Relaxed structures: P42/mnm Ti2N(210) on Fm-3m TaN(100)

2 cells of Ti2N(210) on 7 of TaN(100), with [001] along [011]; the film is strained by +2.6% and −1.5% in the plane and −0.2% along its normal. The learned potential PET-MAD placed the film on the substrate, for up to three pairs of terminations. DFT then relaxed up to 6 Å on each side of the interface, with the rest of the substrate held and the rest of the film rigid, and the same atoms of each slab alone.

The interface (66 N, 42 Ta and 48 Ti atoms), relaxed in r2SCAN+rVV10:
156
Lattice="3.1032 0 0 0 21.7221 0 0 0 38.4" pbc="T T F"
N 2.826 3.003 6.51
N 2.826 6.106 6.51
N 2.826 9.209 6.51
N 2.826 12.312 6.51
N 2.826 15.415 6.51
N 2.826 18.518 6.51
N 2.826 21.622 6.51
Ta 1.272 1.448 6.871
Ta 1.272 4.551 6.871
Ta 1.272 7.654 6.871
Ta 1.272 10.757 6.871
Ta 1.272 13.86 6.871
Ta 1.272 16.963 6.871
Ta 1.272 20.067 6.871
Ta 2.865 3.025 8.797
Ta 2.865 6.128 8.797
Ta 2.865 9.231 8.797
Ta 2.865 12.334 8.797
Ta 2.865 15.437 8.797
Ta 2.865 18.54 8.797
Ta 2.865 21.644 8.797
N 1.314 1.476 9.048
N 1.314 4.58 9.048
N 1.314 7.683 9.048
N 1.314 10.786 9.048
N 1.314 13.889 9.048
N 1.314 16.992 9.048
N 1.314 20.095 9.048
N 2.802 3.011 11.051
N 2.802 6.114 11.051
N 2.802 9.217 11.051
N 2.802 12.32 11.051
N 2.802 15.423 11.051
N 2.802 18.526 11.051
N 2.802 21.629 11.051
Ta 1.259 1.462 11.263
Ta 1.259 4.565 11.263
Ta 1.259 7.668 11.263
Ta 1.259 10.771 11.263
Ta 1.259 13.874 11.263
Ta 1.259 16.978 11.263
Ta 1.259 20.081 11.263
Ta 2.85 3.117 13.262
Ta 2.785 6.155 13.258
Ta 2.821 9.208 13.259
Ta 2.879 12.279 13.258
Ta 2.901 15.314 13.256
Ta 2.914 18.508 13.274
Ta 2.919 21.626 13.264
N 1.33 1.51 13.481
N 1.252 7.684 13.538
N 1.356 16.917 13.468
N 1.363 20.066 13.517
N 1.27 4.628 13.55
N 1.295 10.755 13.584
N 1.338 13.787 13.553
N 2.903 15.324 15.395
N 2.852 3.045 15.547
N 2.772 6.169 15.477
N 2.79 9.215 15.467
N 2.915 18.5 15.459
N 2.871 12.336 15.601
N 2.913 21.656 15.595
Ta 1.355 1.446 15.672
Ta 1.347 16.834 15.703
Ta 1.206 4.691 15.807
Ta 1.189 7.671 15.812
Ta 1.3 10.734 15.819
Ta 1.371 20.109 15.786
Ta 1.353 13.92 15.887
Ta 2.941 18.503 17.597
N 1.408 1.523 17.732
Ta 2.983 3.224 17.774
Ta 2.988 9.183 17.796
Ta 2.192 6.232 17.922
Ta 2.963 12.148 17.883
N 1.402 13.743 17.952
Ta 2.971 21.547 17.959
N 1.435 10.616 18.082
Ta 1.422 15.873 18.307
N 2.979 16.927 19.083
N 3.003 19.894 19.14
N 1.506 3.767 19.175
Ti 1.477 1.901 19.864
N 1.675 6.273 20.012
Ti 1.466 13.382 19.968
N 3.02 0.578 20.147
Ti 0.069 7.811 20.131
N 3.03 11.961 20.121
Ti 1.521 10.408 20.168
Ti 0.07 4.764 20.273
Ti 3.037 18.411 20.413
Ti 1.465 20.866 20.405
Ti 3.013 15.607 20.74
N 1.587 8.558 21.353
N 1.49 19.134 21.542
Ti 1.595 6.451 22.081
Ti 3.058 1.148 22.215
Ti 3.057 12.157 22.209
N 0.022 5.076 22.388
Ti 1.494 17.282 22.466
Ti 0.014 8.973 22.631
N 3.046 15.892 22.714
Ti 1.546 3.681 22.764
Ti 3.051 19.765 22.8
Ti 1.497 14.539 22.968
N 1.517 1.759 23.533
N 1.51 12.595 23.582
Ti 1.529 10.708 24.344
Ti 1.514 21.607 24.365
Ti 3.09 5.601 24.456
Ti 3.066 16.419 24.617
N 3.08 9.358 24.701
N 3.068 20.236 24.764
Ti 3.075 2.277 24.876
Ti 3.068 13.068 24.945
Ti 1.523 8.023 25.179
Ti 1.523 18.883 25.179
N 1.521 6.086 25.834
N 1.521 16.947 25.834
Ti 1.523 4.148 26.485
Ti 1.523 15.009 26.485
Ti 3.074 9.986 26.688
Ti 3.074 20.848 26.688
N 3.075 2.827 26.933
N 3.075 13.688 26.933
Ti 3.072 6.586 27.16
Ti 3.072 17.447 27.16
Ti 1.523 1.48 27.306
Ti 1.523 12.34 27.306
N 1.522 10.414 27.991
N 1.522 21.275 27.991
Ti 1.522 8.502 28.781
Ti 1.522 19.363 28.781
Ti 3.073 3.332 28.907
Ti 3.073 14.193 28.907
N 3.074 7.13 29.171
N 3.074 17.991 29.171
Ti 3.073 0.081 29.292
Ti 3.073 10.942 29.292
Ti 1.524 5.715 29.401
Ti 1.524 16.576 29.401
N 1.519 3.835 30.27
N 1.519 14.696 30.27
Ti 1.521 1.867 30.904
Ti 1.521 12.728 30.904
Ti 3.079 7.337 31.247
Ti 3.079 18.198 31.247
N 3.071 0.48 31.387
Ti 3.071 4.355 31.443
N 3.071 11.341 31.387
Ti 3.071 15.216 31.443
Ti 1.522 10.055 31.498
Ti 1.522 20.916 31.498
N 1.527 8.205 31.948
N 1.527 19.066 31.948

The strained slab of P42/mnm Ti2N(210) alone (24 N and 48 Ti atoms), relaxed in r2SCAN+rVV10:
72
Lattice="3.1032 0 0 0 21.7221 0 0 0 25.6" pbc="T T F"
Ti 1.343 2.088 6.862
Ti 1.343 12.949 6.862
N 2.895 0.769 6.953
Ti 2.894 7.707 6.952
N 2.895 11.63 6.953
Ti 2.894 18.568 6.952
Ti 2.894 4.584 7.301
Ti 2.894 15.445 7.301
Ti 1.343 10.234 7.393
Ti 1.343 21.095 7.393
N 1.343 8.257 8.108
N 1.343 19.118 8.108
Ti 1.343 6.322 8.912
Ti 1.343 17.183 8.912
Ti 2.895 1.135 9.052
Ti 2.895 11.996 9.052
N 2.894 4.935 9.271
N 2.894 15.796 9.271
Ti 2.895 8.739 9.463
Ti 2.895 19.6 9.463
Ti 1.343 3.577 9.585
Ti 1.343 14.438 9.585
N 1.343 1.664 10.37
N 1.343 12.525 10.37
Ti 1.343 10.605 11.076
Ti 1.343 21.466 11.076
Ti 2.894 5.498 11.241
Ti 2.894 16.359 11.241
N 2.895 9.252 11.461
N 2.895 20.113 11.461
Ti 2.895 2.144 11.674
Ti 2.895 13.005 11.674
Ti 1.343 7.919 11.909
Ti 1.343 18.78 11.909
N 1.341 5.982 12.565
N 1.341 16.844 12.565
Ti 1.343 4.044 13.215
Ti 1.343 14.905 13.215
Ti 2.894 9.883 13.418
Ti 2.894 20.744 13.418
N 2.896 2.724 13.663
N 2.896 13.585 13.663
Ti 2.893 6.483 13.891
Ti 2.893 17.344 13.891
Ti 1.344 1.376 14.037
Ti 1.344 12.237 14.037
N 1.342 10.31 14.722
N 1.342 21.171 14.722
Ti 1.342 8.399 15.511
Ti 1.342 19.26 15.511
Ti 2.894 3.229 15.638
Ti 2.894 14.09 15.638
N 2.895 7.027 15.901
N 2.895 17.888 15.901
Ti 2.893 10.838 16.023
Ti 2.893 21.7 16.023
Ti 1.344 5.611 16.131
Ti 1.344 16.472 16.131
N 1.34 3.732 17
N 1.34 14.593 17
Ti 1.341 1.764 17.634
Ti 1.341 12.625 17.634
Ti 2.9 7.234 17.978
Ti 2.9 18.095 17.978
N 2.892 0.377 18.118
N 2.892 11.238 18.118
Ti 2.892 4.252 18.173
Ti 1.342 9.952 18.228
Ti 2.892 15.113 18.173
Ti 1.342 20.813 18.228
N 1.348 8.101 18.678
N 1.348 18.962 18.678
